Relaxed point defects in WN18 (P-3)

Each is one defect in a periodic cell, named by the atoms that it adds and removes. Nearby atoms may have rearranged, and its site needn't be the most stable one. Unless it was free, the lattice is the bulk crystal's, which may come from another functional.

C in place of one N atom (CN107W6, charge -1), loosely relaxed in r2SCAN+rVV10:
114
Lattice="9.2773 0 -7.2616 -4.6387 8.0344 -7.2616 4.6387 8.0344 7.2616" pbc="T T T"
N 2.789 8.001 -8.572
N 5.521 9.672 -8.56
N 8.055 4.352 -8.463
N 5.656 6.418 -8.521
N -0.267 6.913 -8.476
N 4.613 4.309 -8.387
N 5.164 5.387 -8.429
N 2.116 8.918 -8.437
N 6.654 9.786 -8.442
N 7.863 9.865 -8.374
N 6.245 12.905 -8.388
N 1.43 9.91 -8.345
W 9.29 5.34 -7.211
W 0.007 5.36 -7.235
N 9.306 3.699 -6.151
N -1.441 6.142 -6.151
N 1.398 6.231 -6.152
N 8.762 2.615 -6.098
N 5.871 3.715 -6.061
N 7.863 6.148 -6.134
N 2.606 6.314 -6.097
N -2.117 7.145 -6.09
N 7.196 7.157 -6.066
N 9.55 9.134 -6.058
N 4.107 10.66 -6.076
N 4.665 11.734 -6.091
N 5.967 14.223 -6.097
N 7.173 14.275 -6.09
N 8.284 1.581 -6.005
N 3.177 3.271 -6.041
N 3.741 6.428 -5.998
N -2.783 8.071 -5.984
N 6.539 8.088 -5.95
N 0.222 9.155 -6.035
N 3.61 9.627 -5.997
N 7.793 11.245 -6.046
N 1.213 11.701 -6.034
N 8.321 14.349 -6.039
N 5.444 0.901 -4.972
N 2.737 2.885 -4.983
N 5.688 4.327 -5.032
N 0.786 8.966 -4.982
N 10.133 8.976 -5.01
N -1.921 10.865 -5.007
N 7.344 10.894 -4.981
N 1.123 12.284 -4.979
N 10.376 12.3 -4.992
N 5.562 4.927 -4.061
N 5.933 0.596 -3.978
N 2.269 2.559 -3.984
N 1.311 8.723 -3.988
N 10.681 8.769 -4.021
N -2.363 10.495 -4.013
N 6.869 10.599 -3.977
N 1.099 12.86 -3.984
N 10.33 12.888 -4.005
N 7.953 3.129 -3.399
N -1.056 3.218 -3.262
N 2.375 5.544 -3.253
N 11.634 5.455 -3.285
N -1.333 7.312 -3.252
N 8.027 7.397 -3.254
N 3.26 15.368 -3.253
N 3.559 11.179 -3.228
N 7.087 13.565 -3.231
C 8.094 3.734 -2.394
N -1.107 3.784 -2.262
N 1.917 5.189 -2.259
N -0.807 7.083 -2.255
N 3.797 15.131 -2.264
N 11.228 5.172 -2.242
N 8.534 7.178 -2.243
N 3.524 11.775 -2.246
N 6.594 13.234 -2.247
N 0.892 1.659 -1.297
N 8.237 4.387 -1.306
N 5.638 6.437 -1.33
N 2.755 7.973 -1.253
N 12.078 7.995 -1.33
N 5.538 9.697 -1.282
N 0.986 14.465 -1.278
N 2.027 1.763 -1.181
N 1.485 4.773 -1.208
N 5.166 5.403 -1.193
N -0.245 6.906 -1.199
N 9.078 7.019 -1.173
N 2.097 8.907 -1.158
N 11.408 8.912 -1.189
N 6.673 9.805 -1.162
N 3.422 12.376 -1.2
N 6.125 12.84 -1.202
N 0.51 13.429 -1.166
N 3.234 1.836 -1.117
N 4.626 4.321 -1.108
N 1.432 9.918 -1.113
N 7.878 9.88 -1.09
N 10.727 9.912 -1.099
N -0.024 12.345 -1.105
W 4.638 2.687 -0.027
W 9.21 5.301 -0.042
W -0.014 10.705 -0.028
W 9.296 10.705 -0.015
N 7.747 6.11 1.056
N 1.425 6.181 1.115
N 7.168 7.166 1.136
N 4.692 11.759 1.121
N 3.14 3.253 1.201
N 2.632 6.261 1.186
N 9.553 9.185 1.233
N 4.152 10.676 1.18
N 1.213 11.704 1.223
N 3.766 6.371 1.303
N 6.579 8.146 1.251
N 3.673 9.641 1.285

C in place of one N atom (CN107W6, charge +1), loosely relaxed in r2SCAN+rVV10:
114
Lattice="9.2773 0 -7.2616 -4.6387 8.0344 -7.2616 4.6387 8.0344 7.2616" pbc="T T T"
N 5.58 6.387 -8.597
N 5.494 9.775 -8.569
N 8.055 4.326 -8.507
N 5.084 5.365 -8.478
N 2.79 7.97 -8.536
N 4.511 4.294 -8.414
N -0.21 6.905 -8.443
N 2.128 8.894 -8.38
N 6.629 9.875 -8.445
N 7.837 9.944 -8.377
N 6.207 12.931 -8.372
N 1.459 9.895 -8.267
W 0.018 5.335 -7.219
W 0.022 10.697 -7.201
W 4.767 13.473 -7.118
N 5.931 3.663 -6.252
N 9.33 3.73 -6.176
N 1.466 6.148 -6.152
N 7.824 6.13 -6.211
N 8.788 2.65 -6.103
N 3.157 3.194 -6.12
N -1.384 6.156 -6.122
N 2.673 6.193 -6.085
N 7.169 7.148 -6.137
N -2.057 7.165 -6.082
N 9.493 9.167 -6.087
N 4.181 10.736 -6.076
N 4.741 11.813 -6.128
N 8.292 1.621 -5.979
N 3.812 6.264 -5.965
N -2.716 8.096 -5.992
N 6.522 8.086 -6.017
N 0.259 9.161 -5.951
N 3.696 9.707 -5.965
N 7.817 11.335 -6.037
N 1.246 11.735 -5.997
N 6.146 14.339 -6.049
N 7.356 14.419 -5.989
N 8.49 14.521 -5.879
N 5.412 1.053 -5.066
N 6.204 3.841 -5.132
N 2.752 2.834 -5.033
N 10.041 8.921 -5.038
N -1.979 10.901 -4.973
N 7.361 10.907 -5.002
N 10.423 12.264 -4.989
N 1.12 12.359 -4.967
N 0.867 8.904 -4.939
N 6.551 4.315 -4.072
N 10.55 8.618 -4.052
N 5.897 0.899 -4.035
N 2.321 2.54 -4.011
N 1.427 8.596 -3.983
N 6.877 10.542 -4.024
N -2.518 10.581 -4.009
N 10.381 12.811 -3.978
N 1.057 12.971 -3.996
N -1.016 3.127 -3.267
N 7.333 3.528 -3.26
N 11.603 5.496 -3.262
N -1.391 7.453 -3.256
N 3.544 11.299 -3.266
N 7.022 13.567 -3.252
N 2.57 5.468 -3.237
N 7.961 7.134 -3.227
N 3.373 15.494 -3.215
N -1.087 3.722 -2.286
N 2.011 5.169 -2.277
N -0.854 7.158 -2.283
N 3.502 11.845 -2.254
N 6.55 13.201 -2.269
C 7.722 4.09 -2.191
N 11.209 5.223 -2.218
N 8.494 7.019 -2.215
N 3.881 15.189 -2.23
N 5.391 9.575 -1.403
N 0.926 1.672 -1.285
N 1.476 4.802 -1.259
N 5.622 6.419 -1.264
N -0.272 6.916 -1.251
N 12.073 8.07 -1.314
N 11.338 8.945 -1.265
N 6.521 9.697 -1.281
N 10.572 9.888 -1.275
N 1.029 14.508 -1.259
N 2.709 7.967 -1.24
N 2.063 8.908 -1.16
N 7.731 9.789 -1.219
N 3.4 12.395 -1.181
N 6.108 12.773 -1.227
N 0.541 13.477 -1.155
N 2.059 1.764 -1.14
N 4.625 4.291 -1.072
N 8.129 4.439 -1.135
N 5.15 5.38 -1.14
N 9.047 6.944 -1.139
N 1.407 9.928 -1.131
N -0.01 12.398 -1.104
N 3.265 1.819 -1.039
W 9.123 10.646 -0.205
W 0.002 5.364 -0.034
W -0.002 10.753 -0.04
N 1.394 6.211 1.06
N 9.552 9.185 1.094
N 4.686 11.72 1.112
N 7.949 6.221 1.205
N 2.599 6.287 1.166
N 7.219 7.188 1.215
N 4.124 10.646 1.165
N 1.25 11.713 1.202
N 3.176 3.252 1.267
N 3.73 6.394 1.314
N 6.511 8.087 1.276
N 3.625 9.62 1.27

C in place of one N atom (CN107W6, charge +3), loosely relaxed in r2SCAN+rVV10:
114
Lattice="9.2773 0 -7.2616 -4.6387 8.0344 -7.2616 4.6387 8.0344 7.2616" pbc="T T T"
N 5.682 6.467 -8.588
N 5.406 9.68 -8.581
N 2.798 7.956 -8.522
N 2.136 8.888 -8.454
N 6.543 9.774 -8.467
N 8.042 4.31 -8.414
N -0.18 6.865 -8.448
N 7.75 9.846 -8.406
N 1.461 9.899 -8.438
N 5.236 5.446 -8.337
N 4.708 4.373 -8.129
W 9.145 10.722 -7.342
W 0.096 5.324 -7.197
N 5.952 14.203 -6.31
N 9.468 3.657 -6.232
N 7.164 14.246 -6.223
N 8.929 2.577 -6.142
N -1.333 6.105 -6.115
N 7.932 6.084 -6.085
N 1.514 6.153 -6.133
N 2.718 6.268 -6.062
N -2.035 7.095 -6.095
N 7.26 7.1 -6.078
N 0.3 9.104 -6.133
N 9.474 9.212 -6.075
N 4.016 10.71 -6.089
N 7.638 11.263 -6.101
N 1.203 11.695 -6.101
N 4.399 11.862 -6.148
N 8.292 14.339 -6.067
N 8.429 1.553 -5.991
N -2.72 8.01 -6.023
N 6.609 8.04 -6.028
N 3.689 9.623 -5.952
N 3.269 3.35 -5.924
N 3.848 6.403 -5.934
N 6.068 3.614 -5.74
N 0.839 8.915 -5.066
N 5.471 0.885 -5.012
N 10.018 8.966 -5.024
N -1.922 10.803 -5.037
N 7.206 10.862 -5.044
N 1.03 12.209 -5.017
N 10.286 12.27 -5.017
N 2.795 2.97 -4.868
N 6.708 3.753 -4.798
N 6.06 0.557 -4.082
N 1.34 8.669 -4.06
N -2.422 10.474 -4.053
N 10.518 8.66 -4.033
N 6.75 10.52 -4.044
N 0.924 12.731 -3.999
N 10.284 12.754 -3.972
N 2.309 2.663 -3.879
N 7.123 3.938 -3.635
N 8.432 4.053 -3.446
N 11.671 5.452 -3.349
N 2.523 5.631 -3.259
N -1.272 7.392 -3.274
N 3.531 11.303 -3.273
N 7.05 13.507 -3.288
N -1.125 3.224 -3.246
N 7.898 7.47 -3.184
N 3.34 15.508 -3.17
N 10.865 5.043 -2.666
N 1.986 5.264 -2.312
N -0.799 7.114 -2.264
N 6.609 13.177 -2.277
N -1.151 3.764 -2.232
C 8.708 4.36 -2.155
N 3.537 11.83 -2.248
N 3.875 15.173 -2.207
N 8.309 7.253 -2.137
N 10.072 4.608 -1.793
N 5.549 6.421 -1.389
N 0.891 1.591 -1.341
N 1.468 4.821 -1.313
N 5.102 5.372 -1.261
N 11.94 7.989 -1.298
N 2.698 8.067 -1.273
N 5.502 9.668 -1.299
N 1.003 14.391 -1.317
N 2.023 1.706 -1.211
N 4.594 4.277 -1.179
N 7.906 4.571 -1.161
N -0.299 6.897 -1.183
N 2.008 8.978 -1.199
N 6.622 9.833 -1.153
N 1.303 9.965 -1.17
N -0.208 12.372 -1.153
N 3.476 12.353 -1.161
N 6.193 12.785 -1.21
N 0.431 13.406 -1.213
N 3.231 1.793 -1.144
N 11.304 8.927 -1.138
N 7.835 9.948 -1.089
N 8.776 7.069 -1.028
N 10.645 9.944 -1.042
W 4.647 2.636 -0.097
W 0.071 5.342 0.005
W 9.183 10.719 0.002
W 8.927 5.54 0.228
N 1.492 6.189 1.057
N 2.7 6.288 1.117
N 4.746 11.698 1.12
N 1.076 11.797 1.134
N 3.179 3.165 1.181
N 3.832 6.414 1.234
N 4.089 10.677 1.181
N 9.463 9.199 1.263
N 3.504 9.699 1.286
N 7.588 6.262 1.377
N 6.967 7.313 1.411
N 6.351 8.268 1.502

C in place of one N atom (CN107W6, atomic moments summing to 0.7 μB), loosely relaxed in r2SCAN+rVV10:
114
Lattice="9.2773 0 -7.2616 -4.6387 8.0344 -7.2616 4.6387 8.0344 7.2616" pbc="T T T"
N 5.631 6.43 -8.552
N 2.767 7.974 -8.552
N 5.53 9.714 -8.564
N 8.059 4.348 -8.468
N -0.25 6.912 -8.47
N 4.607 4.313 -8.396
N 5.15 5.395 -8.449
N 2.099 8.897 -8.424
N 6.666 9.806 -8.448
N 7.875 9.864 -8.38
N 6.22 12.926 -8.371
N 1.422 9.897 -8.343
W 0 5.352 -7.232
W 9.287 5.351 -7.229
W 4.663 13.413 -7.189
N -1.442 6.143 -6.156
N 7.852 6.162 -6.161
N 4.639 11.744 -6.192
N 8.764 2.634 -6.092
N 3.164 3.25 -6.058
N 5.851 3.72 -6.071
N 9.302 3.718 -6.148
N 1.401 6.212 -6.145
N 2.608 6.294 -6.09
N -2.11 7.152 -6.094
N 7.183 7.17 -6.111
N 9.53 9.146 -6.052
N 4.098 10.661 -6.123
N 7.799 11.271 -6.054
N 1.227 11.713 -6.052
N 6.051 14.257 -6.063
N 8.288 1.598 -5.989
N 3.744 6.407 -5.988
N -2.771 8.081 -5.984
N 6.522 8.101 -6.009
N 0.23 9.155 -6.026
N 3.629 9.625 -5.988
N 7.262 14.328 -6.036
N 8.4 14.425 -5.962
N 5.454 0.935 -4.979
N 2.721 2.873 -4.998
N 5.716 4.336 -5.038
N 0.798 8.964 -4.975
N 10.093 8.96 -4.998
N -1.929 10.875 -4.992
N 7.349 10.888 -4.999
N 1.119 12.297 -4.998
N 10.394 12.299 -4.999
N 5.647 4.94 -4.063
N 5.954 0.671 -3.978
N 2.251 2.555 -3.997
N 1.328 8.72 -3.984
N 10.618 8.721 -4.004
N -2.395 10.523 -4.002
N 6.872 10.565 -4.004
N 1.076 12.875 -4.005
N 10.348 12.887 -4.012
N 7.981 3.221 -3.366
N -1.065 3.205 -3.263
N 2.396 5.537 -3.25
N 11.615 5.458 -3.269
N -1.336 7.334 -3.259
N 7.96 7.338 -3.281
N 3.589 11.222 -3.266
N 7.076 13.541 -3.237
N 3.283 15.389 -3.244
N -1.11 3.775 -2.265
C 8.084 3.783 -2.304
N 1.93 5.189 -2.259
N -0.805 7.095 -2.267
N 8.452 7.073 -2.276
N 3.537 11.798 -2.272
N 3.816 15.141 -2.256
N 11.214 5.193 -2.224
N 6.587 13.214 -2.249
N 0.883 1.648 -1.298
N 5.684 6.401 -1.275
N 2.782 7.977 -1.269
N 12.033 7.97 -1.284
N 5.536 9.688 -1.284
N 0.992 14.466 -1.279
N 2.018 1.752 -1.176
N 8.137 4.373 -1.21
N 1.488 4.782 -1.208
N 5.181 5.378 -1.167
N -0.235 6.908 -1.216
N 8.977 6.871 -1.205
N 2.117 8.903 -1.163
N 11.38 8.905 -1.172
N 6.673 9.786 -1.172
N 3.421 12.378 -1.217
N 6.126 12.826 -1.2
N 0.52 13.428 -1.169
N 3.225 1.825 -1.1
N 4.615 4.308 -1.109
N 1.443 9.909 -1.104
N 7.881 9.853 -1.107
N 10.719 9.918 -1.109
N -0.013 12.342 -1.111
W 4.628 2.673 -0.018
W 0.005 10.707 -0.031
W 9.287 10.721 -0.031
N 1.418 6.206 1.11
N 7.863 6.181 1.144
N 4.668 11.746 1.111
N 3.155 3.251 1.221
N 2.625 6.281 1.182
N 7.192 7.188 1.199
N 9.555 9.173 1.218
N 4.129 10.663 1.178
N 1.228 11.705 1.214
N 3.76 6.386 1.3
N 6.534 8.12 1.3
N 3.652 9.628 1.293

C in place of one N atom (CN107W6, charge +2, atomic moments summing to 0.7 μB), loosely relaxed in r2SCAN+rVV10:
114
Lattice="9.2773 0 -7.2616 -4.6387 8.0344 -7.2616 4.6387 8.0344 7.2616" pbc="T T T"
N 5.672 6.476 -8.584
N 5.428 9.694 -8.572
N 8.051 4.319 -8.455
N -0.177 6.874 -8.455
N 2.801 7.958 -8.519
N 2.141 8.892 -8.453
N 6.566 9.781 -8.459
N 7.773 9.848 -8.397
N 1.469 9.903 -8.436
N 5.233 5.452 -8.333
N 4.711 4.376 -8.125
W 0.02 10.666 -7.332
W 9.161 10.736 -7.315
W 0.085 5.313 -7.217
N 5.96 14.208 -6.326
N 9.46 3.659 -6.243
N 4.401 11.868 -6.176
N 7.171 14.251 -6.234
N 8.925 2.58 -6.147
N -1.345 6.095 -6.129
N 7.91 6.075 -6.101
N 1.503 6.158 -6.149
N 2.705 6.27 -6.074
N -2.038 7.09 -6.096
N 7.246 7.095 -6.089
N 0.318 9.115 -6.109
N 9.462 9.199 -6.057
N 4.028 10.713 -6.107
N 7.629 11.26 -6.092
N 1.22 11.703 -6.088
N 8.298 14.347 -6.072
N 8.427 1.555 -5.993
N -2.718 8.007 -6.013
N 6.599 8.038 -6.036
N 3.714 9.625 -5.958
N 3.272 3.351 -5.907
N 3.837 6.4 -5.944
N 6.064 3.615 -5.753
N 5.481 0.87 -5.016
N 0.861 8.93 -5.042
N 10.006 8.945 -5.01
N -1.919 10.814 -5.029
N 7.21 10.856 -5.031
N 1.038 12.225 -5.01
N 10.283 12.297 -4.991
N 2.796 2.969 -4.854
N 6.689 3.747 -4.798
N 6.078 0.539 -4.092
N 10.505 8.632 -4.02
N 1.369 8.69 -4.039
N -2.421 10.485 -4.046
N 6.765 10.505 -4.03
N 0.919 12.754 -3.997
N 10.274 12.809 -3.961
N 2.308 2.659 -3.867
N 7.103 3.955 -3.648
N 8.426 4.009 -3.458
N -1.081 3.191 -3.262
N 11.664 5.452 -3.338
N 2.54 5.63 -3.262
N -1.299 7.376 -3.28
N 3.536 11.278 -3.278
N 7.027 13.529 -3.31
N 7.858 7.466 -3.185
N 3.348 15.503 -3.183
N 10.851 5.044 -2.662
N -1.126 3.75 -2.26
N 1.995 5.266 -2.318
N -0.813 7.116 -2.272
N 3.538 11.813 -2.259
N 6.599 13.187 -2.298
C 8.683 4.352 -2.169
N 3.882 15.175 -2.217
N 8.278 7.248 -2.142
N 10.05 4.608 -1.798
N 5.533 6.421 -1.37
N 0.901 1.58 -1.326
N 1.47 4.826 -1.322
N 11.939 7.991 -1.307
N 2.697 8.063 -1.27
N 5.506 9.663 -1.306
N 1.01 14.393 -1.309
N 2.034 1.694 -1.195
N 4.592 4.27 -1.168
N 7.887 4.577 -1.181
N 5.092 5.368 -1.247
N -0.301 6.91 -1.193
N 2.016 8.979 -1.182
N 6.624 9.833 -1.151
N 3.478 12.347 -1.176
N 6.197 12.79 -1.227
N 0.434 13.41 -1.206
N 3.241 1.778 -1.125
N 11.305 8.93 -1.142
N 1.325 9.974 -1.137
N 7.835 9.953 -1.077
N -0.209 12.38 -1.143
N 8.755 7.064 -1.038
N 10.648 9.947 -1.043
W 0.056 5.344 -0.014
W 9.182 10.719 0.006
W 8.935 5.543 0.214
N 1.475 6.188 1.049
N 2.682 6.287 1.115
N 4.765 11.694 1.12
N 3.187 3.173 1.19
N 3.814 6.416 1.237
N 4.104 10.675 1.174
N 1.073 11.786 1.176
N 9.464 9.188 1.265
N 3.515 9.699 1.272
N 7.599 6.265 1.375
N 6.967 7.308 1.414
N 6.343 8.258 1.513

Sb in place of one W atom (N108SbW5, charge -1), loosely relaxed in r2SCAN+rVV10:
114
Lattice="9.2773 0 -7.2616 -4.6387 8.0344 -7.2616 4.6387 8.0344 7.2616" pbc="T T T"
N 5.344 6.689 -8.823
N 2.607 7.972 -8.697
N 4.917 5.65 -8.612
N 7.906 5.182 -8.541
N -0.427 6.949 -8.536
N 2.019 8.942 -8.53
N 5.627 9.656 -8.512
N 6.769 9.656 -8.457
N 6.125 12.889 -8.543
N 4.41 4.562 -8.443
N 7.983 9.641 -8.435
N 1.431 9.993 -8.413
W 4.464 2.957 -7.341
N 8.811 3.145 -6.493
N 9.739 3.927 -6.482
N 8.012 2.323 -6.402
N -1.59 6.048 -6.261
N 2.418 6.336 -6.257
N 5.672 4.076 -6.159
N 1.217 6.18 -6.242
N 3.547 6.515 -6.224
N 4.111 10.691 -6.194
N 7.811 11.073 -6.165
N 4.692 11.753 -6.219
N 6.019 14.234 -6.191
N 7.228 14.262 -6.152
N 9.641 8.954 -6.104
N 0.298 9.101 -6.113
N 3.59 9.673 -6.119
N 8.37 14.326 -6.06
N 3.016 3.423 -6.023
N -2.162 7.082 -5.994
N 1.352 11.646 -5.986
N 6.293 8.122 -5.866
N -2.729 8.032 -5.698
N 8.121 5.874 -5.251
N 5.527 1.121 -5.143
N 10.255 8.855 -5.063
N 7.363 10.902 -5.056
N 2.603 2.924 -5.002
N 5.607 4.221 -4.961
N 0.771 8.904 -5.016
N 10.314 12.148 -5.014
N 5.789 7.896 -4.902
N -1.887 11.039 -4.898
N 1.271 12.214 -4.924
N 6.125 0.753 -4.232
N 8.257 5.638 -4.174
N 10.823 8.721 -4.075
N 2.172 2.48 -4.033
N 1.217 8.649 -3.986
N 6.865 10.777 -4.027
N 10.191 12.74 -4.037
N -2.46 10.835 -3.92
N 1.247 12.778 -3.923
N 5.588 4.409 -3.826
N 2.717 5.602 -3.549
N 3.655 11.096 -3.355
N 6.937 13.661 -3.369
N -1.268 6.352 -3.342
N 8.29 2.911 -3.179
N 8.097 8.13 -3.033
N -0.87 2.863 -2.562
N 2.23 5.175 -2.598
N 3.52 11.724 -2.403
N 6.451 13.312 -2.387
N 3.768 15.223 -2.372
N 8.226 3.584 -2.251
N -1.324 5.781 -2.33
N 11.425 5.343 -2.173
N 8.536 7.535 -2.15
N 1.759 4.64 -1.612
N 5.788 6.435 -1.463
N 5.418 9.61 -1.439
N 3.323 12.371 -1.401
N 8.094 4.304 -1.287
N 2.782 7.785 -1.318
N 6.002 12.895 -1.346
N 0.959 14.325 -1.288
N 1.004 1.277 -1.169
N 5.276 5.443 -1.203
N 9.029 6.97 -1.213
N 2.178 8.755 -1.22
N 11.162 9.176 -1.157
N 1.555 9.791 -1.152
N 6.516 9.879 -1.239
N 10.504 10.193 -1.219
N 0.528 13.27 -1.188
N 2.094 1.618 -1.071
N 11.813 8.234 -1.146
N 7.69 10.11 -1.1
N 0.034 12.164 -1.145
N 3.264 1.925 -1.031
N 4.7 4.404 -0.993
Sb 0.598 5.734 -0.229
W 9.261 5.362 -0.066
W 0.077 10.524 -0.069
W 4.495 13.369 -0.106
W 4.693 2.731 0.023
N 4.599 11.679 0.891
N 7.825 6.128 1.03
N 4.119 10.571 0.957
N 7.263 7.205 1.061
N 6.709 8.203 1.126
N 3.699 9.512 1.095
N 9.5 9.468 1.159
N 1.225 11.545 1.214
N 3.307 3.27 1.331
N 3.221 6.263 1.349
N 4.363 6.461 1.318
N 2.04 6.044 1.445
N 3.611 11.102 3.619
N 7.986 7.487 3.86
N 2.812 5.743 4.241

Sb in place of one W atom (N108SbW5, charge +1), loosely relaxed in r2SCAN+rVV10:
114
Lattice="9.2773 0 -7.2616 -4.6387 8.0344 -7.2616 4.6387 8.0344 7.2616" pbc="T T T"
N 2.744 7.893 -8.75
N 5.565 6.52 -8.737
N 5.035 5.514 -8.606
N 2.147 8.853 -8.562
N 5.46 9.588 -8.641
N 4.431 4.465 -8.515
N -0.424 6.877 -8.532
N 6.587 9.656 -8.462
N 6.131 12.831 -8.545
N 1.546 9.894 -8.417
N 7.791 9.706 -8.315
N 8.42 6.264 -8.116
W 0.147 10.71 -7.315
W 9.148 10.598 -7.23
N 8.835 2.942 -6.505
N 8.022 2.147 -6.416
N 5.77 3.97 -6.265
N 2.449 6.281 -6.289
N 3.583 6.437 -6.28
N -1.563 6.073 -6.211
N 1.244 6.147 -6.241
N 4.096 10.679 -6.185
N 4.65 11.757 -6.215
N 6.033 14.22 -6.21
N 0.336 9.137 -6.082
N 3.606 9.647 -6.106
N 7.688 11.201 -6.062
N 1.391 11.677 -6.068
N 7.24 14.286 -6.141
N 3.099 3.41 -6.037
N -2.143 7.122 -6.031
N 9.435 9.021 -6.007
N 8.376 14.384 -6.018
N 6.296 8.064 -5.878
N -2.72 8.088 -5.808
N 8.496 5.902 -5.358
N 5.505 1.09 -5.15
N 5.642 4.295 -5.106
N 2.629 2.947 -5.026
N 0.875 8.886 -5.029
N 10.134 8.898 -5.022
N 7.202 10.925 -4.987
N -1.721 10.982 -4.987
N 1.251 12.24 -5.008
N 10.389 12.219 -4.991
N 5.786 7.83 -4.918
N 8.165 5.74 -4.31
N 6.089 0.78 -4.21
N 2.14 2.55 -4.062
N 10.78 8.732 -4.089
N 5.558 4.642 -4.012
N 1.373 8.577 -4.039
N -2.169 10.675 -3.974
N 6.685 10.712 -3.985
N 1.165 12.802 -4.008
N 10.444 12.847 -4.03
N 2.799 5.692 -3.505
N -1.024 3.138 -3.357
N 3.347 15.453 -3.396
N 8.289 3.099 -3.306
N 3.502 11.043 -3.284
N 6.906 13.588 -3.333
N -0.979 6.865 -3.153
N 8.053 8.092 -3.02
N 2.332 5.173 -2.603
N 6.421 13.233 -2.354
N 3.768 15.152 -2.369
N -0.884 3.418 -2.291
N 8.219 3.696 -2.325
N 3.421 11.665 -2.321
N 11.371 5.267 -2.221
N 8.528 7.503 -2.151
N -0.847 6.553 -2.063
N 1.876 4.498 -1.675
N 5.777 6.443 -1.424
N 5.367 9.567 -1.373
N 1.075 1.343 -1.332
N 8.089 4.326 -1.303
N 10.494 10.071 -1.286
N 3.281 12.305 -1.303
N 5.963 12.813 -1.316
N 0.949 14.299 -1.327
N 2.183 1.603 -1.192
N 5.315 5.408 -1.247
N 9.067 6.943 -1.236
N 2 7.445 -1.175
N 11.872 8.158 -1.241
N 11.187 9.075 -1.236
N 6.469 9.831 -1.199
N 0.48 13.265 -1.192
N 3.367 1.838 -1.11
N 4.782 4.33 -1.124
N 1.65 8.551 -1.13
N 1.323 9.693 -1.119
N 7.65 10.056 -1.085
N -0.064 12.182 -1.103
Sb 0.873 5.401 -0.181
W 9.277 5.352 -0.059
W 9.121 10.894 -0.128
W 4.483 13.333 -0.071
N 0.535 3.683 0.8
N 7.835 6.146 1.019
N 4.031 10.579 1.013
N 4.56 11.668 0.998
N 7.251 7.208 1.072
N 9.506 9.38 1.115
N 3.561 9.535 1.077
N 3.336 3.313 1.198
N 6.668 8.188 1.171
N 1.111 11.578 1.246
N 3.09 6.315 1.274
N 4.213 6.509 1.288
N 1.877 6.126 1.419
N 2.708 5.661 4.152

Sb in place of one W atom (N108SbW5, atomic moments summing to 0.7 μB), loosely relaxed in r2SCAN+rVV10:
114
Lattice="9.2773 0 -7.2616 -4.6387 8.0344 -7.2616 4.6387 8.0344 7.2616" pbc="T T T"
N 5.36 6.627 -8.838
N 2.677 7.95 -8.727
N 4.907 5.597 -8.633
N 4.376 4.519 -8.474
N -0.425 6.936 -8.541
N 2.084 8.913 -8.543
N 5.575 9.62 -8.529
N 6.715 9.64 -8.462
N 6.12 12.84 -8.525
N 8.055 5.689 -8.433
N 7.93 9.648 -8.429
N 1.485 9.955 -8.406
W 4.452 2.927 -7.347
W 0.092 10.735 -7.26
N 8.801 3.043 -6.513
N 7.978 2.257 -6.385
N -1.601 6.057 -6.261
N 1.224 6.178 -6.25
N 2.426 6.327 -6.272
N 5.696 4.068 -6.218
N 3.557 6.499 -6.243
N 4.1 10.676 -6.171
N 4.666 11.747 -6.205
N 6.024 14.222 -6.19
N -2.188 7.098 -6.059
N 9.602 8.922 -6.138
N 0.329 9.099 -6.104
N 3.594 9.652 -6.087
N 7.775 11.064 -6.14
N 7.233 14.255 -6.149
N 8.374 14.323 -6.054
N 3.039 3.44 -6.013
N 1.378 11.647 -6.01
N 6.31 8.078 -5.867
N -2.77 8.054 -5.813
N 8.275 5.882 -5.328
N 5.513 1.115 -5.128
N 10.218 8.848 -5.094
N 2.587 2.944 -5.009
N 5.645 4.26 -5.024
N 0.788 8.867 -5.009
N 7.329 10.887 -5.03
N 10.334 12.148 -5.011
N 1.268 12.227 -4.957
N 5.803 7.865 -4.901
N -1.829 10.981 -4.918
N 6.106 0.749 -4.213
N 8.313 5.671 -4.238
N 2.118 2.508 -4.053
N 10.792 8.742 -4.106
N 1.218 8.573 -3.983
N 6.834 10.757 -4
N 1.215 12.805 -3.964
N 10.277 12.758 -4.039
N 5.637 4.491 -3.897
N -2.376 10.738 -3.936
N -1.018 3.212 -3.504
N 2.79 5.65 -3.52
N 6.929 13.643 -3.367
N -1.197 6.683 -3.328
N 3.607 11.089 -3.346
N 8.321 2.974 -3.213
N 8.087 8.102 -3.02
N 2.297 5.175 -2.6
N -0.883 3.096 -2.408
N 3.489 11.714 -2.39
N 6.437 13.295 -2.388
N 3.76 15.213 -2.374
N 8.238 3.622 -2.268
N -1.175 6.208 -2.276
N 11.411 5.292 -2.159
N 8.535 7.513 -2.137
N 1.813 4.576 -1.65
N 5.771 6.439 -1.425
N 5.377 9.593 -1.41
N 3.31 12.357 -1.381
N 1.049 1.293 -1.292
N 8.092 4.312 -1.285
N 5.98 12.883 -1.347
N 0.95 14.325 -1.314
N 5.284 5.425 -1.199
N 9.043 6.952 -1.205
N 2.531 7.676 -1.212
N 11.818 8.218 -1.194
N 2.023 8.707 -1.179
N 11.148 9.147 -1.192
N 1.499 9.792 -1.169
N 6.476 9.857 -1.21
N 10.471 10.153 -1.241
N 0.513 13.274 -1.198
N 2.141 1.607 -1.149
N 3.314 1.889 -1.063
N 7.652 10.081 -1.067
N 0.007 12.174 -1.134
N 4.727 4.368 -1.025
Sb 0.748 5.581 -0.186
W 0.01 10.536 -0.067
W 4.481 13.366 -0.105
W 9.266 5.349 -0.048
N 0.495 3.776 0.715
N 4.585 11.692 0.926
N 7.827 6.129 1.043
N 4.091 10.591 1
N 7.262 7.204 1.073
N 6.702 8.198 1.143
N 3.661 9.537 1.134
N 9.495 9.461 1.168
N 1.18 11.523 1.222
N 3.333 3.259 1.303
N 4.295 6.508 1.35
N 3.171 6.261 1.404
N 2 5.97 1.562
N 7.97 7.48 3.864
N 2.793 5.692 4.251
